Relaxed structures from a DFT study of interstitial O near the interface of amorphous Al2O3 on amorphous InGa3Zn2O8

They can include metastable forms and reference structures, such as a clean host or a free molecule. Learned potentials proposed many of the starting structures, and made any amorphous part.

A periodic cell (Al52Ga30In10O159Zn20, charge -2), relaxed in r2SCAN:
271
Lattice="11 0 0 0 11 0 0 0 25.3497" pbc="T T T"
Ga 8.273 3.929 0.187
O 0.285 10.033 0.287
In 2.488 3.935 0.46
O 7.846 9.274 0.513
Zn 3.434 0.712 0.581
O 5.552 7.248 0.712
Ga 5.488 5.304 0.977
Ga 3.383 7.408 1.014
Ga 9.601 9.211 0.958
Zn 8.041 1.013 1.127
O 5.676 3.278 1.212
O 3.626 5.529 1.182
O 8.938 5.468 1.15
In 10.974 6.225 1.221
O 1.496 7.747 1.166
Zn 10.836 2.713 1.644
O 2.969 2.307 1.651
O 8.874 2.869 1.694
O 3.202 10.186 1.739
Zn 1.305 10.185 1.956
O 6.433 0.515 2.12
O 0.681 4.415 2.307
O 9.862 7.825 2.33
O 9.14 10.591 2.338
O 0.648 1.136 2.531
Ga 5.852 2.157 2.631
Zn 8.311 6.449 2.72
O 5.911 5.533 2.832
O 3.913 7.876 2.801
O 7.255 7.969 3.229
Ga 2.374 1.863 3.328
Zn 8.573 3.734 3.336
In 7.291 10.011 3.299
Ga 5.595 7.299 3.387
Ga 3.814 9.875 3.436
Ga 10.254 0.373 3.582
O 4.48 2.549 3.85
Zn 4.626 4.544 3.841
O 0.391 9.799 3.754
O 0.884 6.694 3.875
O 7.128 2.526 3.989
Ga 10.676 8.071 3.965
Ga 1.169 4.786 4.055
O 2.887 0.348 4.216
O 8.643 5.304 4.343
Zn 2.716 7.154 4.273
O 5.423 9.787 4.326
O 9.848 1.981 4.479
O 1.683 2.975 4.601
O 3.026 5.25 4.693
O 8.61 10.75 4.943
O 2.965 8.877 5.078
O 5.192 7.235 5.223
Zn 1.66 10.305 5.212
Ga 8.145 1.597 5.27
Ga 5.346 2.458 5.508
O 5.763 4.277 5.64
O 9.995 8.035 5.663
O 0.441 4.74 5.842
Zn 10.523 3.036 5.993
Ga 4.651 8.87 5.952
O 6.52 1.169 6.139
In 7.673 5.042 6.207
Zn 4.685 5.85 6.4
In 2.372 3.874 6.488
O 8.568 2.954 6.604
Zn 10.65 6.353 6.591
O 3.943 2.431 6.746
In 9.034 9.593 6.675
O 0.527 10.334 6.729
O 4.494 10.434 6.998
O 7.014 9.171 7.209
Ga 6.262 10.835 7.421
O 0.865 2.508 7.471
O 9.078 5.79 7.498
O 1.212 7.075 7.528
Zn 1.472 0.663 7.722
O 6.22 5.993 7.671
O 3.537 5.103 7.766
O 4.16 8.038 7.82
Ga 0.776 8.781 7.798
O 8.74 0.283 8.075
Ga 4.365 1.927 8.443
O 10.031 8.948 8.52
In 7.946 2.261 8.556
O 6.048 1.191 8.737
Zn 2.792 6.719 8.704
Ga 3.804 9.764 8.666
In 6.117 7.818 8.781
O 3.076 0.725 8.872
O 1.979 9.489 8.947
Ga 5.372 4.837 8.964
Ga 0.319 2.744 9.247
O 7.052 4.032 9.219
Zn 8.702 5.15 9.251
O 9.607 3.251 9.575
O 5.447 9.722 9.622
O 0.192 0.876 9.721
O 4.426 3.297 9.66
Ga 9.542 10.915 9.751
O 1.558 3.962 9.868
Ga 9.449 7.938 9.947
O 4.823 6.306 9.997
O 7.722 7.371 10.007
Zn 1.855 0.013 10.344
O 9.986 6.25 10.401
Zn 6.267 0.238 10.571
O 8.18 1.006 10.576
O 2.033 6.914 10.621
Ga 3.034 3.354 10.848
O 9.77 9.492 11.022
In 0.669 5.4 11.207
O 2.987 9.8 11.305
O 2.428 1.725 11.489
In 9.157 2.58 11.698
Zn 7.868 6.296 11.737
Ga 4.47 6.342 11.798
Ga 2.201 8.277 11.872
O 5.316 1.024 12.078
O 10.986 3.526 12.1
O 3.557 4.652 12.068
O 8.213 4.45 12.161
O 6.111 6.874 12.447
Zn 3.67 0.164 12.494
O 10.299 1.022 12.827
Ga 1.071 1.516 12.785
Ga 9.874 9.116 12.87
O 3.516 7.473 12.959
O 8.543 7.818 12.986
O 0.65 8.335 12.993
O 0.67 5.653 13.302
Ga 6.207 1.842 13.425
O 1.99 0.032 13.491
O 8.052 2.094 13.632
Ga 6.79 8.22 13.565
O 6.014 3.652 13.696
Zn 4.138 4.099 13.783
Al 7.848 4.082 13.846
O 6.62 10.024 13.777
Al 0.195 4.062 13.878
O 1.426 2.774 14.018
Al 0.754 7.077 14.278
O 9.746 10.004 14.478
Ga 9.482 0.919 14.6
O 9.558 4.016 14.606
O 7.525 5.596 14.806
Al 3.805 7.504 14.796
O 4.251 5.701 15.001
O 5.556 1.343 15.141
O 5.818 7.608 15.107
O 3.491 9.303 15.075
Al 2.116 10.464 15.129
O 2.156 6.829 15.259
O 10.399 7.263 15.349
Al 6.529 10.825 15.318
O 3.363 3.429 15.527
Al 5.914 5.798 15.65
Al 8.835 6.473 15.715
Al 1.571 2.519 15.797
O 0.898 4.312 15.804
Al 2.59 5.148 15.847
O 8.107 0.379 15.913
O 10.61 1.912 15.871
O 2.406 0.962 16.009
Al 10.034 8.975 15.989
O 0.793 9.623 15.984
O 8.333 8.189 16.075
Al 4.862 2.689 16.197
Al 9.855 3.551 16.387
O 5.877 4.131 16.504
O 5.844 9.779 16.528
Al 4.186 9.328 16.739
Al 6.702 8.21 16.781
O 9.064 5.176 16.93
O 8.165 2.865 16.964
O 4.146 7.619 17.018
O 6.761 6.374 17.208
Al 7.402 4.426 17.386
Al 8.047 1.199 17.491
O 2.686 5.296 17.596
O 3.013 10.183 17.59
O 4.437 1.937 17.698
O 1.681 2.592 17.724
Al 1.277 9.599 17.715
Al 2.82 1.012 17.88
O 10.29 9.108 17.982
O 10.436 3.464 18.177
Al 2.975 6.966 18.151
O 1.5 7.926 18.172
O 1.061 0.234 18.435
O 6.654 0.584 18.359
O 9.507 0.812 18.406
Al 1.323 4.326 18.352
Al 0.053 1.799 18.473
O 7.04 8.542 18.502
O 0.238 5.706 18.567
Al 10.888 7.411 18.942
Al 9.591 5.043 18.99
Al 7.389 6.827 18.97
O 7.644 4.781 19.103
O 9.137 6.859 19.094
Al 5.278 1.513 19.255
Al 9.589 10.244 19.252
Al 6.528 10.004 19.531
O 4.838 9.326 19.576
O 3.48 0.864 19.673
O 3.566 6.791 19.783
O 1.985 4.232 20.07
O 6.08 6.43 20.102
O 0.618 1.871 20.17
O 6.105 2.888 20.153
O 8.171 10.202 20.248
Al 1.261 0.115 20.291
O 2.262 9.596 20.394
O 10.725 10.214 20.534
Al 6.251 4.679 20.561
O 0.346 7.439 20.649
Al 5.039 7.83 20.621
O 5.848 0.444 20.655
O 9.893 4.684 20.715
Al 3.895 10.37 20.687
Al 3.052 5.476 20.818
Al 1.389 2.992 21.238
O 4.482 4.593 21.357
O 6.443 8.725 21.397
Al 1.882 8.119 21.493
Al 6.702 1.797 21.57
Al 0.171 5.814 21.586
O 1.955 6.242 21.947
O 3.751 8.282 21.862
Al 7.783 9.67 21.912
O 1.375 0.267 22.026
O 8.339 2.368 22.071
O 7.288 4.908 22.055
O 2.792 2.458 22.223
Al 8.935 4.143 22.169
Al 10.844 10.126 22.32
O 0.544 3.967 22.414
O 4.088 10.899 22.475
O 9.273 9.065 22.63
Al 4.201 3.421 22.655
O 5.644 2.455 22.831
O 9.939 6.1 22.798
O 7.226 0.139 22.924
Al 2.66 0.813 22.976
O 0.97 8.821 22.989
O 10.242 0.565 23.15
O 5.109 6.485 23.288
Al 6.674 5.857 23.443
Al 4.319 7.99 23.496
Al 9.372 7.536 23.552
Al 5.508 10.86 23.587
Al 8.64 1.35 23.671
O 9.348 3.858 23.964
O 7.674 7.22 23.999
Al 0.099 3.994 24.094
O 5.543 9.176 24.122
O 4.065 3.589 24.403
O 2.018 0.585 24.561
O 2.992 8.131 24.641
Al 0.175 0.768 24.764
O 7.428 2.25 24.804
Al 5.663 2.643 24.781
Al 1.146 8.49 24.805
O 5.029 0.939 24.881
O 6.651 4.783 24.878
O 0.982 5.195 24.997
O 10.367 7.811 24.993
O 0.543 2.596 25.114
Al 6.69 8.239 25.133
O 9.466 0.922 25.278

A periodic cell (Al52Ga30In10O159Zn20, charge -2), relaxed in r2SCAN:
271
Lattice="11 0 0 0 11 0 0 0 25.3497" pbc="T T T"
Ga 8.321 3.958 0.154
O 0.479 10.141 0.278
In 2.525 3.969 0.456
Zn 3.458 0.749 0.577
Ga 9.552 9.564 0.719
O 5.574 7.182 0.754
O 7.734 9.156 0.802
Ga 5.506 5.25 0.994
Ga 3.385 7.397 1.026
Zn 8.084 1.11 1.127
O 8.938 5.469 1.116
O 1.499 7.716 1.125
O 5.72 3.24 1.2
O 3.644 5.526 1.191
In 10.941 6.276 1.221
O 2.928 2.339 1.644
O 8.925 2.849 1.638
O 3.233 10.21 1.719
Zn 10.917 2.773 1.758
Zn 1.338 10.268 2.029
O 6.475 0.523 2.053
O 9.224 10.63 2.326
O 0.657 4.493 2.366
O 9.882 7.739 2.416
O 0.658 1.16 2.61
Ga 5.868 2.122 2.639
O 5.906 5.462 2.848
Zn 8.397 6.418 2.778
O 3.946 7.88 2.79
In 7.349 9.875 3.019
Ga 2.409 1.891 3.358
Zn 8.623 3.625 3.357
Ga 5.614 7.234 3.363
O 7.293 7.867 3.388
Ga 3.87 9.883 3.412
Ga 10.264 0.348 3.667
O 4.488 2.514 3.85
O 0.439 9.798 3.786
Zn 4.649 4.505 3.906
O 7.126 2.481 3.997
O 1.012 6.751 3.998
Ga 10.732 8.061 3.981
Ga 1.204 4.85 4.094
O 2.925 0.354 4.191
O 5.531 9.839 4.213
O 8.669 5.206 4.356
Zn 2.838 7.191 4.392
O 9.812 2.013 4.466
O 1.7 3.014 4.605
O 3.076 5.252 4.76
O 8.668 10.732 4.905
O 3.128 8.941 5.091
O 5.189 7.235 5.209
Zn 1.751 10.277 5.227
Ga 8.118 1.534 5.287
Ga 5.335 2.389 5.534
O 5.743 4.221 5.682
O 10.039 8.028 5.691
O 0.443 4.746 5.866
Ga 4.928 8.982 5.86
Zn 10.507 3.055 5.971
O 6.521 1.133 6.205
In 7.652 4.998 6.192
Zn 4.663 5.877 6.415
In 2.368 3.884 6.51
O 8.569 2.912 6.624
Zn 10.632 6.337 6.612
In 8.895 9.49 6.593
O 3.9 2.402 6.742
O 0.549 10.364 6.692
O 6.851 9.077 7.03
O 4.544 10.442 6.996
O 0.85 2.51 7.458
O 9.035 5.793 7.486
O 1.146 7.093 7.581
Ga 6.314 10.809 7.6
Zn 1.5 0.683 7.668
O 6.2 5.965 7.67
O 3.521 5.114 7.791
Ga 0.719 8.816 7.759
O 4.127 8.009 7.929
O 8.457 0.15 8.07
Ga 4.328 1.931 8.445
O 9.961 9.008 8.501
In 7.902 2.278 8.553
Ga 3.781 9.752 8.6
Zn 2.748 6.745 8.709
O 6.012 1.276 8.792
In 6.073 7.777 8.786
O 3.06 0.705 8.862
O 1.942 9.483 8.925
Ga 5.338 4.823 8.968
Ga 0.282 2.722 9.223
Zn 8.665 5.151 9.238
O 7.026 4.04 9.261
O 5.545 9.806 9.488
O 9.578 3.247 9.562
O 0.117 0.845 9.659
O 4.373 3.301 9.663
Ga 9.478 10.859 9.687
O 1.512 3.947 9.86
Ga 9.433 7.938 9.926
O 4.849 6.278 10.036
O 7.699 7.392 10.001
Zn 1.802 10.981 10.296
O 9.959 6.25 10.381
Zn 6.259 0.285 10.585
O 8.18 1 10.557
O 2.019 6.897 10.633
Ga 2.986 3.351 10.844
O 9.755 9.478 11.013
In 0.637 5.395 11.191
O 2.981 9.793 11.274
O 2.379 1.707 11.458
In 9.137 2.573 11.68
Zn 7.844 6.292 11.72
Ga 4.457 6.319 11.814
Ga 2.195 8.273 11.861
O 5.29 1.03 12.089
O 10.965 3.517 12.094
O 3.518 4.638 12.077
O 8.202 4.449 12.16
Zn 3.631 0.172 12.457
O 6.099 6.865 12.463
O 10.276 1.024 12.829
Ga 1.045 1.516 12.774
Ga 9.863 9.11 12.858
O 3.505 7.469 12.958
O 8.536 7.807 12.987
O 0.644 8.337 12.987
O 0.647 5.648 13.292
Ga 6.187 1.848 13.43
O 1.966 0.029 13.476
O 8.032 2.094 13.627
Ga 6.785 8.215 13.563
O 5.995 3.657 13.705
Zn 4.113 4.089 13.783
Al 7.838 4.077 13.842
O 6.614 10.019 13.778
Al 0.174 4.056 13.861
O 1.409 2.772 14.013
Al 0.743 7.072 14.263
O 9.736 10.001 14.468
Ga 9.471 0.919 14.594
O 9.547 4.013 14.604
O 7.515 5.588 14.808
Al 3.789 7.495 14.791
O 4.239 5.695 15.003
O 5.547 1.344 15.147
O 5.809 7.602 15.109
O 3.468 9.297 15.064
Al 2.093 10.46 15.111
O 2.141 6.819 15.251
O 10.393 7.263 15.34
Al 6.521 10.826 15.314
O 3.345 3.425 15.529
Al 5.904 5.787 15.646
Al 8.831 6.47 15.701
Al 1.549 2.511 15.793
O 0.875 4.305 15.814
Al 2.571 5.143 15.847
O 8.101 0.378 15.909
O 10.6 1.911 15.878
O 2.385 0.953 16.002
Al 10.024 8.972 15.976
O 0.778 9.622 15.983
O 8.325 8.185 16.066
Al 4.85 2.693 16.194
Al 9.865 3.569 16.387
O 5.87 4.127 16.514
O 5.828 9.781 16.522
Al 4.167 9.328 16.717
Al 6.685 8.202 16.756
O 9.067 5.187 16.926
O 8.17 2.875 16.953
O 4.134 7.62 17.008
O 6.758 6.368 17.206
Al 7.409 4.435 17.38
Al 8.053 1.213 17.476
O 2.67 5.299 17.595
O 3.006 10.176 17.593
O 4.411 1.935 17.688
O 1.667 2.59 17.721
Al 1.264 9.595 17.712
Al 2.8 1.004 17.867
O 10.286 9.109 17.994
Al 2.969 6.968 18.147
O 10.425 3.47 18.198
O 1.49 7.923 18.168
O 6.644 0.604 18.332
O 1.052 0.234 18.434
O 9.493 0.817 18.418
Al 1.315 4.327 18.357
Al 0.046 1.804 18.479
O 7.034 8.55 18.471
O 0.228 5.703 18.602
Al 9.585 5.046 19.032
Al 7.389 6.842 18.953
Al 10.888 7.412 18.958
O 7.656 4.766 19.105
O 9.131 6.864 19.115
Al 5.244 1.523 19.239
Al 9.588 10.246 19.259
Al 6.525 10.045 19.434
O 4.868 9.323 19.597
O 3.467 0.853 19.669
O 3.569 6.803 19.775
O 6.07 2.896 20.134
O 1.994 4.242 20.065
O 6.077 6.429 20.067
O 0.63 1.884 20.17
O 8.141 10.157 20.223
Al 1.281 0.129 20.286
O 2.266 9.597 20.4
Al 6.237 4.692 20.541
O 10.719 10.259 20.546
O 5.839 0.443 20.625
Al 5.05 7.821 20.631
O 0.355 7.456 20.66
Al 3.903 10.36 20.693
O 9.872 4.71 20.784
Al 3.053 5.49 20.809
Al 1.413 3.003 21.236
O 4.493 4.628 21.352
Al 6.655 1.795 21.533
Al 1.885 8.133 21.512
O 6.437 8.624 21.488
Al 0.188 5.837 21.64
O 3.76 8.281 21.872
Al 7.755 9.623 21.884
O 1.409 0.29 22.023
O 8.312 2.279 22.017
O 7.282 4.897 22.033
O 1.978 6.257 21.952
Al 8.86 4.018 22.115
O 2.853 2.483 22.169
Al 10.863 10.181 22.325
O 0.589 3.958 22.438
O 4.108 10.898 22.481
O 9.271 9.145 22.645
Al 4.228 3.463 22.659
O 5.676 2.493 22.827
O 7.197 0.082 22.907
O 10.118 6.246 22.919
Al 2.702 0.868 22.95
O 0.984 8.872 23.006
O 10.289 0.679 23.134
O 5.136 6.471 23.321
Al 6.712 5.859 23.446
Al 4.343 7.978 23.502
Al 8.581 1.178 23.618
Al 9.399 7.622 23.586
Al 5.503 10.819 23.618
O 9.299 3.96 23.873
O 7.702 7.238 24.029
Al 0.043 3.974 24.089
O 5.558 9.152 24.177
O 4.09 3.596 24.405
O 2.056 0.809 24.537
Al 0.199 0.775 24.748
O 3.023 8.152 24.651
O 7.535 2.208 24.768
Al 5.731 2.651 24.761
Al 1.183 8.559 24.833
O 5.066 0.955 24.868
O 6.659 4.73 24.85
O 0.952 5.113 25.043
O 10.309 8.041 25.042
O 9.287 0.335 25.187
O 0.226 2.535 25.152
Al 6.684 8.19 25.194

A periodic cell (Al52Ga30In10O159Zn20, charge -1, net moment 1 μB), relaxed in r2SCAN:
271
Lattice="11 0 0 0 11 0 0 0 25.3497" pbc="T T T"
Ga 8.355 3.956 0.188
O 7.952 9.438 0.318
O 0.3 10.003 0.326
In 2.515 3.924 0.469
Zn 3.54 0.709 0.614
O 9.874 0.981 0.704
O 5.669 7.235 0.743
Zn 7.944 0.539 0.846
Ga 5.547 5.285 0.952
Ga 3.39 7.392 1.019
Ga 9.646 9.087 1.018
O 3.686 5.524 1.14
O 8.95 5.523 1.09
O 5.798 3.216 1.191
O 1.506 7.723 1.174
In 0.018 6.168 1.257
O 8.957 2.947 1.628
O 3.013 2.298 1.656
Zn 10.905 2.632 1.695
O 3.268 10.178 1.756
Zn 1.374 10.155 1.983
O 6.473 0.4 2.129
O 0.756 4.359 2.298
O 9.899 7.73 2.353
O 9.159 10.393 2.42
O 0.771 1.083 2.612
Ga 5.979 2.087 2.604
Zn 8.32 6.385 2.746
O 5.968 5.492 2.805
O 3.948 7.854 2.783
O 7.279 7.972 3.13
Ga 5.635 7.267 3.338
Ga 2.481 1.828 3.358
Zn 8.676 3.651 3.353
Ga 3.866 9.845 3.457
In 7.324 9.998 3.464
Ga 10.303 0.321 3.554
O 4.574 2.486 3.814
Zn 4.71 4.485 3.833
O 0.944 6.643 3.842
O 0.449 9.742 3.759
O 7.221 2.461 3.955
Ga 10.734 8.02 3.982
Ga 1.247 4.743 4.053
O 2.974 0.316 4.263
O 8.687 5.25 4.332
Zn 2.774 7.11 4.273
O 9.893 1.97 4.419
O 5.457 9.757 4.381
O 1.76 2.943 4.615
O 3.102 5.209 4.668
O 8.7 10.739 4.997
O 3.004 8.831 5.073
O 5.242 7.198 5.183
Zn 1.709 10.273 5.216
Ga 8.209 1.575 5.282
Ga 5.374 2.399 5.504
O 5.827 4.214 5.622
O 10.03 7.986 5.663
O 0.498 4.711 5.83
Zn 10.588 2.998 5.969
Ga 4.676 8.814 5.971
O 6.569 1.126 6.117
In 7.726 5.002 6.208
Zn 4.749 5.803 6.359
In 2.416 3.846 6.503
O 8.635 2.91 6.598
Zn 10.707 6.317 6.611
O 3.981 2.394 6.742
In 9.111 9.559 6.718
O 0.58 10.29 6.739
O 4.529 10.405 7.001
O 7.071 9.149 7.208
Ga 6.297 10.803 7.41
O 0.899 2.479 7.471
O 9.135 5.735 7.493
O 1.293 7.034 7.513
O 6.267 5.973 7.644
Zn 1.506 0.637 7.722
O 3.606 5.072 7.746
O 4.211 8.014 7.799
Ga 0.845 8.734 7.81
O 8.798 0.254 8.109
Ga 4.401 1.9 8.444
O 10.1 8.865 8.506
In 7.979 2.237 8.552
O 6.085 1.161 8.722
Zn 2.865 6.688 8.7
Ga 3.845 9.745 8.669
In 6.162 7.795 8.767
O 3.106 0.704 8.875
Ga 5.404 4.816 8.939
O 2.031 9.453 8.967
Ga 0.343 2.734 9.245
O 7.084 4.012 9.194
Zn 8.734 5.143 9.26
O 9.629 3.235 9.571
O 5.48 9.691 9.629
O 0.22 0.874 9.748
O 4.461 3.276 9.654
O 1.585 3.961 9.845
Ga 9.557 10.942 9.804
Ga 9.487 7.915 9.945
O 4.84 6.29 9.965
O 7.763 7.324 9.985
Zn 1.883 0.008 10.346
O 10.04 6.237 10.395
Zn 6.271 0.226 10.575
O 8.178 1.017 10.592
O 2.108 6.911 10.639
Ga 3.06 3.35 10.826
O 9.768 9.486 11.012
In 0.725 5.402 11.2
O 3.005 9.814 11.33
O 2.435 1.743 11.49
In 9.145 2.611 11.688
Zn 7.837 6.308 11.734
Ga 4.428 6.369 11.76
Ga 2.2 8.298 11.881
O 3.536 4.669 12.044
O 5.306 1.044 12.059
O 10.992 3.537 12.083
O 8.197 4.47 12.154
O 6.076 6.907 12.412
Zn 3.654 0.2 12.509
O 10.276 1.056 12.816
Ga 1.048 1.56 12.759
Ga 9.854 9.121 12.863
O 3.499 7.482 12.971
O 8.514 7.834 12.978
O 0.636 8.351 12.987
O 0.67 5.666 13.3
Ga 6.187 1.878 13.398
O 1.951 0.068 13.478
Ga 6.751 8.246 13.532
O 8.029 2.127 13.628
O 5.987 3.685 13.689
Zn 4.106 4.138 13.766
Al 7.83 4.102 13.839
O 6.593 10.046 13.763
Al 0.169 4.081 13.856
O 1.388 2.795 14.025
Al 0.733 7.093 14.272
O 9.725 10.03 14.458
Ga 9.461 0.949 14.582
O 9.543 4.046 14.595
O 7.505 5.62 14.795
Al 3.772 7.526 14.799
O 4.22 5.724 15.006
O 5.531 1.371 15.112
O 5.787 7.631 15.088
O 3.427 9.331 15.07
Al 2.052 10.493 15.109
O 2.123 6.851 15.271
O 10.37 7.298 15.334
Al 6.503 10.857 15.297
O 3.326 3.454 15.51
Al 5.89 5.811 15.627
Al 8.807 6.508 15.703
Al 1.528 2.535 15.798
O 0.859 4.327 15.834
Al 2.56 5.166 15.847
O 8.087 0.4 15.9
O 10.578 1.932 15.877
O 2.347 0.972 16.019
Al 9.997 9.007 15.971
O 0.744 9.662 16.004
O 8.302 8.223 16.072
Al 4.836 2.72 16.155
Al 9.859 3.597 16.375
O 5.859 4.15 16.488
O 5.795 9.821 16.507
Al 6.644 8.233 16.735
Al 4.13 9.377 16.718
O 8.161 2.907 16.947
O 9.051 5.218 16.926
O 4.118 7.667 17.012
O 6.735 6.397 17.183
Al 7.382 4.46 17.368
Al 8.046 1.244 17.46
O 4.393 1.967 17.646
O 2.662 5.33 17.595
O 2.984 10.219 17.627
O 1.646 2.609 17.737
Al 1.236 9.647 17.73
Al 2.773 1.048 17.883
O 10.268 9.146 18.029
Al 2.949 7.002 18.145
O 10.419 3.506 18.182
O 1.486 7.985 18.211
O 6.625 0.649 18.313
Al 1.295 4.365 18.345
O 9.463 0.849 18.442
O 1.012 0.253 18.51
Al 0.024 1.836 18.494
O 6.969 8.577 18.456
O 0.222 5.76 18.575
Al 7.352 6.87 18.934
Al 9.566 5.095 18.958
Al 10.859 7.463 18.952
O 7.622 4.817 19.088
O 9.101 6.908 19.084
Al 5.218 1.589 19.194
Al 9.547 10.273 19.283
Al 6.482 10.095 19.381
O 4.832 9.375 19.627
O 3.467 0.956 19.654
O 3.538 6.834 19.779
O 6.034 2.958 20.098
O 1.984 4.271 20.061
O 6.044 6.472 20.067
O 0.585 1.925 20.201
O 8.075 10.142 20.212
Al 1.148 0.173 20.394
Al 6.226 4.742 20.536
O 2.232 9.731 20.532
O 5.795 0.502 20.594
Al 5.004 7.862 20.637
O 10.603 10.309 20.648
O 9.889 4.742 20.682
O 0.307 7.518 20.669
Al 3.895 10.489 20.662
Al 3.033 5.523 20.823
Al 1.404 3.044 21.235
O 4.462 4.641 21.385
Al 6.631 1.869 21.457
Al 1.855 8.172 21.536
Al 0.147 5.86 21.558
O 6.366 8.618 21.567
O 8.305 2.411 21.921
O 1.907 6.276 21.94
O 3.711 8.236 21.898
Al 7.716 9.603 21.876
O 7.275 4.952 22.031
Al 8.947 4.255 22.14
O 1.175 0.399 22.172
O 2.793 2.475 22.234
O 0.529 4.002 22.393
Al 10.741 10.156 22.442
O 4.041 10.938 22.465
O 9.217 9.056 22.641
Al 4.209 3.448 22.677
O 7.189 0.136 22.819
O 5.692 2.505 22.819
O 9.885 6.081 22.782
Al 2.607 0.837 23.004
O 0.931 8.866 23.032
Al 8.498 1.398 23.394
O 5.083 6.436 23.415
O 10.039 0.499 23.517
Al 6.668 5.851 23.457
Al 4.33 7.972 23.512
Al 5.487 10.846 23.545
Al 9.356 7.527 23.569
O 9.344 3.799 23.914
O 7.676 7.197 24.049
Al 0.108 3.991 24.074
O 5.53 9.188 24.157
O 4.101 3.548 24.428
O 2.077 0.565 24.626
O 3 8.129 24.657
O 7.571 2.017 24.793
Al 5.755 2.632 24.767
O 6.695 4.655 24.82
Al 1.156 8.472 24.827
Al 0.275 0.78 24.896
O 5.106 0.931 24.863
O 0.993 5.182 24.991
O 10.373 7.786 24.998
O 0.577 2.599 25.072
Al 6.725 8.284 25.139
